Relaxed point defects in CdSb2Se4 (C2/m)

Each is one defect in a periodic cell, named by the atoms that it adds and removes. Nearby atoms may have rearranged, and its site needn't be the most stable one. Unless it was free, the lattice is the bulk crystal's, which may come from another functional.

One Se vacancy (Cd10Sb20Se39, charge +2), loosely relaxed in r2SCAN+rVV10:
69
Lattice="-6.8064 10.0992 0.041 -6.8064 -10.0992 0.041 6.7896 0 13.7801" pbc="T T T"
Cd -6.825 6.094 0.06
Se -4.964 0 0.743
Se -11.82 -1.98 0.78
Se -11.837 1.986 0.778
Se -4.799 -3.85 0.863
Se -4.805 3.857 0.854
Sb -2.946 -2.154 1.725
Sb -2.936 2.17 1.725
Sb -9.65 -3.926 1.804
Sb -9.714 0.007 1.806
Sb -9.657 3.941 1.808
Se -8.006 -5.964 2.541
Se -7.977 -1.972 2.574
Se -7.966 1.984 2.56
Se -8.035 5.975 2.574
Se -4.555 -6.071 4.499
Se -4.571 -2.042 4.45
Se -11.352 0.004 4.532
Se -4.573 2.049 4.453
Se -4.557 6.077 4.495
Sb -6.334 -4.032 5.14
Sb 0.489 -2.034 5.089
Sb -6.347 0.004 5.08
Sb 0.488 2.04 5.085
Sb -6.336 4.036 5.14
Se -1.47 -4.037 6.338
Se -1.516 -0.001 6.341
Se -1.471 4.037 6.334
Se -8.269 -2.023 6.355
Se -8.269 2.022 6.351
Cd -3.426 -6.051 6.949
Cd -3.427 -2.026 6.917
Cd 3.388 0 6.893
Cd -3.43 2.026 6.919
Cd -3.429 6.054 6.948
Se 1.409 -2.018 7.533
Se -5.393 -0.001 7.52
Se 1.408 2.02 7.529
Se -5.373 -4.037 7.581
Se -5.375 4.041 7.582
Sb -0.524 -4.036 8.783
Sb -7.316 -2.004 8.799
Sb -0.563 -0.002 8.779
Sb -7.314 2.003 8.795
Sb -0.524 4.037 8.779
Se 4.519 -0.001 9.34
Se -2.307 -6.079 9.409
Se -2.324 -2.035 9.408
Se -2.322 2.035 9.406
Se -2.312 6.074 9.409
Se -5.466 0.006 11.109
Se 1.189 -5.943 11.343
Se 1.181 -2.028 11.256
Se 1.183 2.021 11.254
Se 1.168 5.937 11.356
Sb 2.904 -3.997 12.021
Sb 2.893 3.998 12.015
Sb -3.887 -2.063 12.101
Sb 2.841 -0.005 12.051
Sb -3.885 2.056 12.106
Se -1.807 -4.002 13.125
Se 5 -1.982 13.107
Se -1.926 -0.003 13.076
Se 4.975 1.983 13.105
Se -1.81 4.021 13.134
Cd -6.74 0.006 13.489
Cd -0.043 -6.089 13.804
Cd -0.022 -1.97 13.783
Cd -0.026 1.977 13.776

One Cd vacancy (Cd9Sb20Se40, charge -2), relaxed in r2SCAN+rVV10:
69
Lattice="-6.8064 10.0992 0.041 -6.8064 -10.0992 0.041 6.7896 0 13.7801" pbc="T T T"
Cd -6.806 -6.066 0.04
Cd -6.808 2.019 0.04
Cd -6.807 6.07 0.042
Se -4.967 -4.05 0.753
Se -11.771 -2.014 0.792
Se -4.959 0 0.764
Se -11.753 2.016 0.751
Se -4.959 4.035 0.763
Sb -9.676 -4.036 1.818
Sb -2.87 -2.017 1.782
Sb -9.687 0.002 1.796
Sb -2.912 2.023 1.82
Sb -9.691 4.042 1.793
Se -7.985 -6.051 2.596
Se -7.983 -2.013 2.576
Se -1.176 -0.005 2.555
Se -7.994 2.023 2.573
Se -7.985 6.052 2.58
Se -4.55 -6.042 4.474
Se -4.498 -1.959 4.464
Se -11.352 -0.013 4.524
Se -4.5 6.005 4.47
Se -4.398 2.023 4.649
Sb -6.179 0.06 5.069
Sb 0.475 2.022 5.108
Sb -6.184 3.984 5.075
Sb -6.407 -4.115 5.204
Sb 0.404 -1.945 5.153
Se -1.494 -4.009 6.281
Se -8.307 -2.057 6.324
Se -1.395 -0.006 6.268
Se -8.296 2.017 6.334
Se -1.391 4.05 6.268
Cd -3.414 -10.087 6.933
Cd -3.414 -6.072 6.921
Cd -3.411 -2.01 6.925
Cd -3.416 6.05 6.935
Se 1.472 -2.05 7.536
Se 1.468 2.023 7.524
Se -5.325 -4.003 7.579
Se -5.437 -0.011 7.589
Se -5.431 4.045 7.593
Sb -0.427 -4.116 8.664
Sb -7.223 -1.948 8.7
Sb -7.305 2.02 8.75
Sb -0.642 0.058 8.785
Sb -0.646 3.984 8.787
Se -2.427 2.021 9.21
Se 4.53 -0.019 9.34
Se -2.286 -6.047 9.374
Se -2.326 -1.964 9.388
Se -2.331 6 9.396
Se 1.159 -6.056 11.263
Se 1.157 -2.017 11.276
Se -5.646 -0.009 11.303
Se 1.171 2.016 11.289
Se 1.154 6.049 11.28
Sb 2.849 -4.043 12.04
Sb -3.912 2.016 12.039
Sb -3.957 -2.028 12.079
Sb 2.864 -0.009 12.066
Sb 2.861 4.04 12.066
Se -1.857 -4.045 13.108
Se 4.949 -2.012 13.067
Se -1.865 0 13.098
Se 4.928 2.02 13.108
Se -1.865 4.04 13.098
Cd -0.018 -10.095 13.819
Cd -0.015 -2.032 13.818

One Sb vacancy (Cd10Sb19Se40, charge -3), relaxed in r2SCAN+rVV10:
69
Lattice="-6.8064 10.0992 0.041 -6.8064 -10.0992 0.041 6.7896 0 13.7801" pbc="T T T"
Cd -6.712 -6.133 0.067
Cd -6.969 -1.941 0.144
Cd -6.962 1.949 0.115
Cd -6.712 6.14 0.06
Cd -13.557 0.001 0.15
Se -4.99 -3.974 0.721
Se -5.012 0.004 0.741
Se -5.002 3.977 0.715
Se -11.727 -1.99 0.862
Se -11.735 1.99 0.856
Sb -2.864 -2.017 1.712
Sb -2.862 2.031 1.718
Sb -9.564 4 1.846
Sb -9.571 -3.997 1.851
Se -7.977 -6.132 2.608
Se -1.2 0.007 2.594
Se -7.977 6.139 2.588
Se -7.897 -2.201 2.697
Se -7.873 2.218 2.676
Se -4.545 -6.075 4.47
Se -4.541 -2.019 4.478
Se -11.288 0.005 4.461
Se -4.538 2.02 4.479
Se -4.542 6.083 4.473
Sb -6.384 -3.994 5.016
Sb -6.379 3.989 5.019
Sb 0.539 -1.971 5.055
Sb -6.345 -0.002 5.067
Sb 0.535 1.977 5.054
Se -1.462 -4.056 6.283
Se -8.233 -2.022 6.317
Se -1.455 0.002 6.35
Se -8.234 2.027 6.311
Se -1.461 4.054 6.284
Cd -3.444 -6.045 6.924
Cd -3.398 -2.046 6.907
Cd 3.371 0.001 6.861
Cd -3.401 2.044 6.911
Cd -3.442 6.046 6.925
Se -5.391 -4.037 7.541
Se 1.431 -2.013 7.534
Se -5.379 -0.001 7.522
Se 1.432 2.018 7.534
Se -5.39 4.037 7.544
Sb -0.491 -4.071 8.734
Sb -0.487 4.076 8.733
Sb -7.275 -2.027 8.774
Sb -7.275 2.027 8.767
Sb -0.606 -0.002 8.862
Se 4.536 -0.002 9.287
Se -2.27 6.084 9.35
Se -2.268 -6.086 9.351
Se -2.333 -2.065 9.367
Se -2.329 2.064 9.37
Se 1.15 -6.018 11.264
Se 1.065 -2.011 11.315
Se -5.595 -0.004 11.34
Se 1.101 2.019 11.288
Se 1.142 6.02 11.263
Sb 2.77 -4.054 12.066
Sb 2.75 -0.005 12.063
Sb 2.779 4.053 12.069
Sb -3.869 -1.939 12.237
Sb -3.862 1.934 12.236
Se -1.834 0.004 12.744
Se -1.841 -4.073 13.133
Se 4.962 -1.982 13.062
Se 4.953 1.997 13.065
Se -1.856 4.08 13.12

One Sb vacancy (Cd10Sb19Se40, charge -2, atomic moments summing to 0.7 μB), relaxed in r2SCAN+rVV10:
69
Lattice="-6.8064 10.0992 0.041 -6.8064 -10.0992 0.041 6.7896 0 13.7801" pbc="T T T"
Cd -6.709 -6.144 0.08
Cd -6.949 -1.941 0.149
Cd -13.562 0 0.141
Cd -6.95 1.948 0.129
Cd -6.71 6.148 0.068
Se -5.009 -3.976 0.735
Se -5 0.006 0.749
Se -5.019 3.983 0.742
Se -11.728 -1.985 0.877
Se -11.732 1.984 0.867
Sb -2.875 -2.023 1.712
Sb -2.877 2.04 1.72
Sb -9.585 -3.996 1.831
Sb -9.579 4.006 1.822
Se -8.003 -6.122 2.613
Se -1.229 0.012 2.58
Se -7.996 6.132 2.591
Se -7.946 -2.188 2.678
Se -7.928 2.211 2.664
Se -4.54 6.079 4.449
Se -4.54 -6.073 4.45
Se -4.55 -2.022 4.462
Se -11.286 0.004 4.458
Se -4.553 2.025 4.459
Sb -6.384 -3.999 5.018
Sb 0.547 -1.969 5.048
Sb -6.384 3.996 5.023
Sb -6.35 -0.004 5.068
Sb 0.544 1.978 5.051
Se -1.474 -4.058 6.289
Se -8.24 -2.025 6.315
Se -1.465 0.002 6.347
Se -8.243 2.032 6.312
Se -1.471 4.056 6.283
Cd -3.448 -6.045 6.928
Cd -3.401 -2.046 6.897
Cd 3.362 0.001 6.868
Cd -3.404 2.046 6.897
Cd -3.445 6.047 6.923
Se -5.393 -4.039 7.532
Se 1.433 -2.018 7.527
Se -5.374 0 7.515
Se 1.435 2.022 7.53
Se -5.39 4.04 7.536
Sb -0.502 -4.066 8.732
Sb -0.499 4.07 8.726
Sb -7.281 -2.024 8.766
Sb -7.281 2.024 8.764
Sb -0.625 -0.001 8.854
Se 4.536 0 9.294
Se -2.27 -6.088 9.371
Se -2.347 -2.064 9.376
Se -2.342 2.063 9.372
Se -2.27 6.088 9.363
Se 1.182 -6.032 11.276
Se 1.107 -2.02 11.316
Se 1.132 2.03 11.305
Se 1.186 6.029 11.272
Se -5.536 -0.013 11.352
Sb 2.787 -4.058 12.079
Sb 2.787 -0.01 12.067
Sb 2.793 4.05 12.098
Sb -3.838 1.944 12.247
Sb -3.843 -1.949 12.259
Se -1.836 -0.005 12.748
Se -1.819 -4.073 13.114
Se 4.965 -1.985 13.051
Se 4.96 2.001 13.057
Se -1.83 4.077 13.101

One interstitial Se atom (Cd10Sb20Se41, charge -2), relaxed in r2SCAN+rVV10:
71
Lattice="-6.8064 10.0992 0.041 -6.8064 -10.0992 0.041 6.7896 0 13.7801" pbc="T T T"
Cd -6.739 -6.072 0.068
Cd -6.735 -2.017 0.069
Cd -13.514 -0.016 0.086
Cd -6.712 2.036 0.064
Se -4.916 -4.048 0.708
Se -11.652 -1.993 0.848
Se -4.888 -0.023 0.761
Se -11.696 2.036 0.809
Se -4.868 4.025 0.806
Sb -2.654 -2.149 1.729
Sb -2.865 2.04 1.743
Sb -9.628 -4.037 1.833
Sb -9.671 -0.009 1.791
Sb -9.463 4.183 1.779
Se -7.465 6.065 1.953
Se -1.095 -0.062 2.478
Se -7.896 2.094 2.541
Se -7.936 -6.089 2.575
Se -7.937 -1.993 2.575
Se -2.936 -4.045 3.97
Se -4.542 -6.694 4.451
Sb -5.491 -4.044 4.494
Se -4.519 -1.385 4.451
Se 2.052 -0.189 4.457
Se -4.743 2.208 4.51
Se -4.739 6.06 4.538
Sb -6.458 0.164 5.12
Sb 0.326 1.854 5.077
Sb 0.273 -2.091 5.21
Sb -6.54 4.103 5.246
Se -1.562 4.025 6.242
Se -8.369 -2.022 6.283
Se -1.668 -0.075 6.472
Se -8.467 2.099 6.508
Se -1.587 -4.043 6.639
Cd -3.471 2.121 6.891
Cd -3.433 6.055 6.851
Cd -3.463 9.997 6.867
Cd -3.6 -6.11 7.035
Cd -3.596 -1.972 7.05
Se -5.37 -4.037 7.17
Se 1.296 -2.038 7.628
Se -5.535 0.095 7.609
Se 1.259 1.908 7.564
Se -5.528 4.06 7.671
Sb -7.435 -2.003 8.714
Sb -0.625 4.016 8.674
Sb -0.568 -0.004 8.84
Sb -7.377 2.013 8.88
Sb -0.613 -4.043 9.04
Se 4.447 -0.082 9.346
Se -2.397 6.053 9.33
Se -2.353 2.096 9.398
Se -2.404 -6.088 9.518
Se -2.402 -1.999 9.531
Se -5.415 -4.042 11.071
Se 1.165 -6.106 11.285
Se 1.162 -1.982 11.285
Se -5.636 -0.075 11.318
Se 1.161 2.081 11.288
Sb 2.892 -4.046 12.027
Sb -3.855 -1.973 12.128
Sb 2.864 -0.016 12.065
Sb -3.932 2.026 12.118
Sb 2.94 3.99 12.088
Se 4.93 -1.957 12.848
Se -1.872 3.974 12.889
Se -1.826 0.018 13.138
Se 4.978 2.004 13.092
Se -1.823 -4.04 13.165
Cd -0.047 6.066 13.192

One interstitial Cd atom (Cd11Sb20Se40, charge +2), relaxed in r2SCAN+rVV10:
71
Lattice="-6.8064 10.0992 0.041 -6.8064 -10.0992 0.041 6.7896 0 13.7801" pbc="T T T"
Cd -6.824 -10.055 0.05
Se -5.056 -4.043 0.691
Se -4.945 -0.035 0.746
Se -11.851 2.053 0.73
Se -11.753 -1.952 0.794
Se -4.956 4.063 0.77
Sb -9.779 -3.951 1.823
Sb -2.855 -2.018 1.765
Sb -9.645 0.037 1.812
Sb -2.978 1.967 1.772
Sb -9.447 4.065 1.778
Cd -6.003 -6.048 2.184
Se -8.011 -1.962 2.602
Se -1.225 -0.016 2.569
Se -7.874 2.05 2.562
Se -7.875 6.081 2.551
Se -1.626 4.05 3.002
Se -4.576 -10.064 4.521
Se -4.597 -6.04 4.505
Se -4.563 -2.032 4.527
Se -4.536 1.991 4.499
Se -4.531 6.111 4.5
Sb 0.504 -2.001 5.08
Sb -6.307 -0.011 5.125
Sb -6.335 4.039 5.078
Sb 0.426 1.988 5.227
Sb -6.364 -3.994 5.262
Se -1.491 -4.076 6.306
Se -8.283 2.078 6.343
Se -8.274 -2.018 6.422
Se -1.46 0.028 6.384
Se -1.461 4.055 6.464
Cd -3.412 -10.075 6.946
Cd -3.408 -2.04 6.953
Cd -3.411 2.032 6.964
Cd -3.421 6.078 6.972
Cd -3.419 -6.049 7.082
Se 1.422 -2.001 7.54
Se -5.377 4.05 7.514
Se -5.374 -0.001 7.58
Se 1.461 2.065 7.621
Se -5.359 -4.062 7.667
Sb -0.482 -4.051 8.735
Sb -0.517 -0.054 8.839
Sb -7.281 2.057 8.775
Sb -7.316 -1.925 8.866
Sb -0.513 4.058 8.904
Se -2.277 -2.044 9.401
Se 4.527 0.053 9.353
Se -2.211 -6.052 9.495
Se -2.321 1.991 9.46
Se -2.315 6.115 9.459
Se -5.343 4.055 10.935
Se 1.202 -2.023 11.249
Se -5.609 0.024 11.303
Se 1.176 2.019 11.271
Se 1.188 6.093 11.268
Sb 2.997 -4.004 11.969
Sb 2.839 -0.012 12.041
Sb -3.817 2.005 12.008
Sb -3.962 -1.98 12.092
Sb 2.847 4.055 12.082
Cd -0.089 -6.047 13.004
Se -1.878 -4.036 13.145
Se 4.951 -2.004 13.081
Se -1.845 0.027 13.125
Se 4.938 2.043 13.096
Se -1.8 4.059 13.063
Cd -0.039 -2.033 13.805
Cd 0.047 2.008 13.791
Cd 0.041 6.113 13.78

One interstitial Sb atom (Cd10Sb21Se40, charge +5), loosely relaxed in r2SCAN+rVV10:
71
Lattice="-6.8064 10.0992 0.041 -6.8064 -10.0992 0.041 6.7896 0 13.7801" pbc="T T T"
Se -5.103 -3.982 0.749
Se -5.211 -0.159 0.685
Se -4.873 4.012 0.742
Se -11.747 -2.02 0.8
Se -11.689 2.06 0.788
Sb -9.842 -4.172 1.72
Sb -2.498 -2.01 1.721
Sb -9.838 0.142 1.737
Sb -2.799 1.961 1.745
Sb -9.604 4.09 1.804
Sb -5.846 -2.057 2.264
Se -8.046 -6.147 2.545
Se -0.96 0.002 2.457
Se -8.017 2.082 2.545
Se -7.793 6.072 2.52
Se -8.285 -2.017 2.92
Se -4.621 -6.036 4.523
Se -4.549 -1.99 4.497
Se -11.354 0.046 4.529
Se -4.609 2.007 4.534
Se -4.548 6.02 4.486
Sb 0.44 -2.026 5.028
Sb 0.509 2.011 5.087
Sb -6.298 4.051 5.13
Sb -6.448 0.122 5.333
Sb -6.453 -4.159 5.36
Se -1.524 -3.971 6.327
Se -1.546 -0.071 6.329
Se -1.465 4.102 6.435
Se -8.29 1.962 6.473
Se -8.311 -2.023 6.57
Cd -3.423 -6.028 6.929
Cd 3.336 -0.012 6.933
Cd -3.432 1.976 6.944
Cd -3.464 6.074 6.972
Cd -3.389 -2.022 7.226
Se 1.405 -2.021 7.459
Se 1.417 2.041 7.555
Se -5.389 4.016 7.597
Se -5.337 -3.977 7.699
Se -5.364 -0.06 7.691
Sb -0.476 -4.025 8.74
Sb -0.469 -0.024 8.73
Sb -7.291 2.151 8.911
Sb -0.492 3.91 8.887
Sb -7.295 -2.026 8.982
Se -2.285 -6.02 9.382
Se -2.278 1.976 9.389
Se 4.453 0.061 9.454
Se -2.361 5.989 9.499
Se -2.147 -2.017 9.605
Se 1.553 -2.016 10.814
Se 1.216 6.025 11.222
Se 1.211 -5.992 11.283
Se -5.578 0.032 11.259
Se 1.224 1.956 11.295
Sb 3.103 -0.002 11.836
Sb 3.075 -4.05 11.852
Sb 2.886 4.01 12.002
Sb -3.957 -2.021 12.093
Sb -3.922 2.053 12.05
Cd -0.15 -1.972 12.809
Se 4.988 2.009 13.049
Se -1.76 8.082 13.017
Se -1.87 -4.03 13.087
Se -1.939 0.027 13.078
Se -1.815 4.066 13.106
Cd -6.721 0.039 13.741
Cd 0.086 6.028 13.716
Cd -0.074 -6.036 13.762
Cd -0.087 2.007 13.765

One interstitial Sb atom (Cd10Sb21Se40, charge +3), loosely relaxed in r2SCAN+rVV10:
71
Lattice="-6.8064 10.0992 0.041 -6.8064 -10.0992 0.041 6.7896 0 13.7801" pbc="T T T"
Cd -6.712 6.058 0.069
Se -4.872 -4.043 0.65
Se -11.669 -2.002 0.794
Se -4.851 0.035 0.775
Se -11.672 2.003 0.804
Se -4.862 4.014 0.758
Sb -2.86 1.899 1.643
Sb -9.635 -4.033 1.743
Sb -2.738 -2.019 1.712
Sb -9.658 0.11 1.701
Sb -9.558 4.035 1.744
Se -7.869 -6.019 2.529
Se -7.871 -2.03 2.517
Se -1.085 -0.035 2.455
Se -7.9 2.053 2.499
Se -7.883 6.056 2.553
Sb -5.944 -4.049 3.087
Se -4.476 -6.152 4.388
Se -4.462 -1.917 4.417
Se -11.359 0.019 4.523
Se -4.562 1.997 4.474
Se -4.514 6.056 4.531
Sb 0.483 -2.04 5.035
Sb 0.489 1.98 5.028
Sb -6.307 0.021 5.055
Sb -6.335 4.054 5.079
Sb -6.717 -4.043 5.917
Se -1.464 -4.041 6.287
Se -1.479 0.02 6.292
Se -8.29 2.003 6.332
Se -1.497 4.088 6.518
Se -8.325 -2.08 6.56
Cd -3.425 -6.025 6.873
Cd -3.434 -2.065 6.895
Cd 3.252 0.129 6.945
Cd -3.56 1.878 6.975
Cd -3.608 6.058 7.089
Se 1.395 -1.969 7.51
Se 1.398 2.118 7.513
Se -5.412 3.981 7.549
Se -5.431 -0.099 7.554
Se -5.275 -4.046 7.992
Sb -0.525 -0.059 8.736
Sb -0.554 -4.044 8.755
Sb -7.335 2.073 8.775
Sb -0.553 3.9 9.019
Sb -7.359 -1.886 9.052
Se -2.3 -6.051 9.359
Se -2.291 -2.025 9.364
Se 4.449 0.053 9.351
Se -2.359 1.953 9.382
Se -2.343 6.052 9.496
Se 1.273 -6.07 11.186
Se 1.263 -2.006 11.198
Se 1.206 2.014 11.23
Se -5.6 -0.009 11.27
Se 1.191 6.054 11.337
Sb 3.045 -4.05 11.857
Sb 2.917 -0.032 12.045
Sb -3.917 -2.014 12.093
Sb -3.893 2.036 12.084
Sb 2.886 4.022 12.052
Se 5.003 -2.04 12.982
Se 5.021 1.997 13.024
Se -1.805 4.058 13.014
Se -1.814 -4.044 13.071
Se -1.79 0.028 13.07
Cd -0.006 -2.016 13.649
Cd 0.01 -6.071 13.656
Cd 0.058 2.038 13.749
Cd -6.745 -0.018 13.788

One interstitial Sb atom (Cd10Sb21Se40, charge +2, atomic moments summing to 0.6 μB), loosely relaxed in r2SCAN+rVV10:
71
Lattice="-6.8064 10.0992 0.041 -6.8064 -10.0992 0.041 6.7896 0 13.7801" pbc="T T T"
Cd -6.829 6.062 0.13
Se -4.951 -4.031 0.552
Se -11.718 -1.997 0.797
Se -4.922 0.054 0.763
Se -11.758 1.998 0.794
Se -4.903 4.03 0.765
Sb -2.988 1.854 1.631
Sb -9.773 -4.036 1.665
Sb -2.851 -2.036 1.731
Sb -9.799 0.184 1.673
Sb -9.669 4.07 1.774
Se -7.92 -6.035 2.434
Se -7.913 -1.992 2.401
Se -1.177 -0.049 2.46
Se -7.987 2.081 2.499
Se -7.975 6.062 2.591
Sb -6.266 -4.01 2.967
Se -11.289 0.038 4.521
Se -4.484 1.972 4.472
Se -4.484 6.051 4.457
Se -4.493 -6.03 4.577
Se -4.469 -2.043 4.577
Sb 0.547 -2.016 5.052
Sb -6.24 -0.038 5.118
Sb 0.553 2.04 5.088
Sb -6.261 4.019 5.089
Sb -6.315 -4.07 5.836
Se -1.391 -4.048 6.315
Se -1.415 -0.001 6.325
Se -8.218 2.004 6.361
Se -1.365 4.067 6.425
Se -8.188 -2.075 6.464
Cd -3.415 6.054 6.949
Cd -3.413 -10.038 6.967
Cd -3.312 -6.067 7.005
Cd -3.325 -2.048 7.026
Cd -3.432 1.924 6.967
Se 1.508 -2 7.491
Se 1.49 2.059 7.546
Se -5.296 4.008 7.528
Se -5.331 -0.069 7.586
Se -5.095 -4.055 8.187
Sb -0.436 -4.052 8.765
Sb -0.449 -0.02 8.771
Sb -7.261 2.003 8.809
Sb -0.466 3.986 8.922
Sb -7.273 -2.005 8.953
Se -2.171 -6.067 9.443
Se 4.533 0.025 9.371
Se -2.279 1.967 9.403
Se -2.246 6.042 9.414
Se -2.16 -2.031 9.456
Se 1.194 -6.077 11.186
Se 1.203 -1.991 11.185
Se -5.673 0.011 11.309
Se 1.139 2.007 11.277
Se 1.037 6.06 11.431
Sb 2.925 -4.047 11.831
Sb 2.896 -0.007 12.02
Sb 2.803 4.048 12.032
Sb -4.005 -2.023 12.073
Sb -3.934 2.022 12.057
Se -1.924 -4.036 12.992
Se 4.913 -2.039 13.02
Se -1.914 0.041 13.026
Se 4.901 1.995 12.987
Se -1.904 4.071 13.069
Cd -0.095 -6.06 13.594
Cd -0.107 -2.003 13.563
Cd 6.739 -0.008 13.705
Cd -0.071 2.039 13.746

Se in place of one Cd atom (Cd9Sb20Se41, charge +2), relaxed in r2SCAN+rVV10:
70
Lattice="-6.8064 10.0992 0.041 -6.8064 -10.0992 0.041 6.7896 0 13.7801" pbc="T T T"
Se -6.802 -10.097 0.048
Cd -6.801 -2.006 0.042
Cd -6.806 6.01 0.048
Se -4.903 -3.987 0.771
Se -4.912 0.007 0.752
Se -11.866 1.962 0.832
Se -4.903 3.995 0.772
Se -11.845 -2.008 0.85
Sb -2.87 -2.023 1.725
Sb -2.856 2.048 1.718
Sb -9.686 -3.992 1.789
Sb -9.638 0.003 1.841
Sb -9.694 3.99 1.792
Se -1.037 0.007 2.424
Se -7.993 -5.969 2.527
Se -8.026 5.957 2.538
Se -7.963 -2.014 2.579
Se -7.959 2.015 2.576
Se -4.511 2.03 4.449
Se -4.53 -6.061 4.477
Se -4.51 -2.024 4.461
Se -11.332 0.002 4.538
Se -4.536 6.066 4.468
Sb -6.303 -4.036 5.119
Sb 0.504 -2.023 5.083
Sb -6.28 0.002 5.101
Sb 0.507 2.027 5.082
Sb -6.305 4.036 5.116
Se -1.46 -4.047 6.303
Se -8.252 -2.022 6.336
Se -1.476 -0.001 6.314
Se -8.252 2.023 6.337
Se -1.459 4.044 6.299
Cd -3.411 -6.063 6.936
Cd -3.409 -2.027 6.937
Cd 3.396 0 6.891
Cd -3.412 2.027 6.926
Cd -3.412 6.062 6.925
Se 1.43 -2.022 7.527
Se 1.43 2.021 7.529
Se -5.364 -4.045 7.566
Se -5.345 0.001 7.55
Se -5.362 4.047 7.562
Sb -0.515 -4.036 8.747
Sb -0.518 4.036 8.745
Sb -7.327 -2.026 8.781
Sb -0.543 -0.002 8.764
Sb -7.324 2.022 8.78
Se 4.511 -0.002 9.327
Se -2.284 -6.066 9.393
Se -2.311 -2.03 9.415
Se -2.313 2.024 9.404
Se -2.292 6.062 9.385
Se 1.204 -5.96 11.319
Se 1.145 -2.016 11.284
Se 1.148 2.016 11.282
Se 1.175 5.971 11.329
Se -5.772 -0.002 11.436
Sb 2.822 -0.002 12.023
Sb 2.878 -3.993 12.069
Sb -3.962 -2.046 12.14
Sb -3.948 2.026 12.132
Sb 2.871 3.995 12.07
Se 5.045 -1.965 13.029
Se 5.026 2.012 13.012
Se -1.911 -3.994 13.089
Se -1.906 -0.005 13.111
Se -1.91 3.993 13.093
Cd -0.012 -6.008 13.808
Cd -0.016 2.007 13.817

Se in place of one Cd atom (Cd9Sb20Se41, charge +1, atomic moments summing to 0.7 μB), relaxed in r2SCAN+rVV10:
70
Lattice="-6.8064 10.0992 0.041 -6.8064 -10.0992 0.041 6.7896 0 13.7801" pbc="T T T"
Se -6.805 10.099 0.041
Cd -6.805 -2.013 0.068
Cd -6.812 6.027 0.053
Se -4.943 0.018 0.74
Se -4.954 -4.047 0.773
Se -11.902 -1.957 0.818
Se -4.913 3.997 0.769
Se -11.636 2.153 0.91
Sb -2.835 -2.078 1.712
Sb -2.858 2.006 1.709
Sb -9.667 -4.015 1.794
Sb -9.634 0.025 1.825
Sb -9.696 4.001 1.772
Se -1.055 -0.032 2.399
Se -8.009 -5.996 2.544
Se -7.958 -2.034 2.6
Se -7.959 2.011 2.566
Se -7.928 6.117 2.567
Se -4.542 -6.071 4.452
Se -4.514 -2.024 4.47
Se -11.332 0.012 4.536
Se -4.514 2.033 4.454
Se -4.518 6.061 4.497
Sb -6.309 -4.027 5.111
Sb 0.507 -2.04 5.076
Sb -6.278 0.003 5.104
Sb 0.503 2.022 5.068
Sb -6.306 4.035 5.115
Se -1.446 -4.035 6.294
Se -8.243 -2.024 6.344
Se -1.475 -0.008 6.307
Se -8.252 2.024 6.327
Se -1.461 4.055 6.306
Cd -3.408 -6.063 6.902
Cd -3.418 -2.02 6.943
Cd -3.398 2.023 6.919
Cd -10.215 0.002 6.973
Cd -3.41 6.067 6.959
Se 1.436 -2.02 7.534
Se 1.427 2.026 7.517
Se -5.356 -4.05 7.556
Se -5.34 0.012 7.554
Se -5.37 4.037 7.566
Sb -0.511 -4.03 8.745
Sb -7.32 -2.014 8.793
Sb -0.538 0.001 8.758
Sb -7.323 2.043 8.786
Sb -0.505 4.031 8.75
Se 4.513 -0.008 9.327
Se -2.297 -6.058 9.363
Se -2.302 -2.029 9.408
Se -2.302 2.027 9.392
Se -2.273 6.075 9.407
Se 1.107 -6.12 11.297
Se 1.138 -2.013 11.296
Se 1.136 2.031 11.262
Se 1.189 5.993 11.321
Se -5.769 0.031 11.46
Sb 2.812 -0.027 12.038
Sb 2.875 -4.003 12.091
Sb 2.846 4.011 12.069
Sb -3.966 -2.004 12.156
Sb -3.987 2.073 12.151
Se 4.815 -2.154 12.953
Se 5.081 1.952 13.048
Se -1.909 -3.999 13.093
Se -1.878 -0.021 13.122
Se -1.868 4.043 13.09
Cd -0.012 -6.029 13.81
Cd -0.016 2.01 13.794

Se in place of one Sb atom (Cd10Sb19Se41, charge +1), loosely relaxed in r2SCAN+rVV10:
70
Lattice="-6.8064 10.0992 0.041 -6.8064 -10.0992 0.041 6.7896 0 13.7801" pbc="T T T"
Cd -0.005 0 0.004
Cd -6.812 -6.079 0.082
Cd -6.761 -2.056 0.067
Cd -6.764 2.05 0.076
Cd -6.813 6.075 0.072
Se -4.939 -4.08 0.798
Se -11.696 -1.976 0.823
Se -4.956 0 0.774
Se -11.702 1.981 0.826
Se -4.932 4.076 0.798
Se -9.52 -0.002 1.686
Sb -9.725 -4.039 1.771
Sb -2.842 -2.012 1.779
Sb -2.844 2.02 1.778
Sb -9.726 4.037 1.774
Se -1.143 0.003 2.532
Se -7.979 -6.042 2.594
Se -8.059 -1.86 2.566
Se -8.073 1.856 2.579
Se -7.973 6.049 2.58
Se -11.299 0.004 4.424
Se -4.527 -6.042 4.47
Se -4.561 -2.01 4.467
Se -4.559 2.015 4.458
Se -4.531 6.041 4.468
Sb 0.533 -2.002 5.016
Sb 0.53 2.006 5.017
Sb -6.316 -4.055 5.116
Sb -6.324 0.003 5.133
Sb -6.32 4.047 5.108
Se -1.444 -4.038 6.282
Se -8.265 -2.026 6.347
Se -1.445 0.001 6.254
Se -8.27 2.027 6.349
Se -1.446 4.032 6.285
Cd -3.409 -6.047 6.935
Cd -3.405 -2.011 6.909
Cd -10.214 0 6.913
Cd -3.408 2.01 6.903
Cd -3.407 6.047 6.932
Se 1.458 -2.014 7.474
Se 1.451 2.012 7.477
Se -5.37 4.035 7.546
Se -5.365 -4.032 7.552
Se -5.368 -0.002 7.576
Sb -0.512 -4.026 8.735
Sb -0.487 -0.004 8.691
Sb -0.515 4.031 8.738
Sb -7.333 -2.019 8.8
Sb -7.333 2.014 8.798
Se 4.497 -0.004 9.32
Se -2.288 -6.041 9.39
Se -2.274 -2.011 9.361
Se -2.272 2.003 9.354
Se -2.294 6.04 9.392
Se 1.125 -6.072 11.321
Se 1.138 -2.031 11.305
Se -5.698 -0.005 11.346
Se 1.135 2.024 11.316
Se 1.124 6.072 11.321
Sb 2.849 -4.04 12.084
Sb -4.001 -2.04 12.106
Sb 2.846 -0.006 12.083
Sb -4.006 2.033 12.106
Sb 2.85 4.038 12.084
Se -1.861 -4.028 13.117
Se 4.931 -2.023 13.077
Se 4.932 2.027 13.077
Se -1.859 4.027 13.123
Se -1.884 0.003 13.22
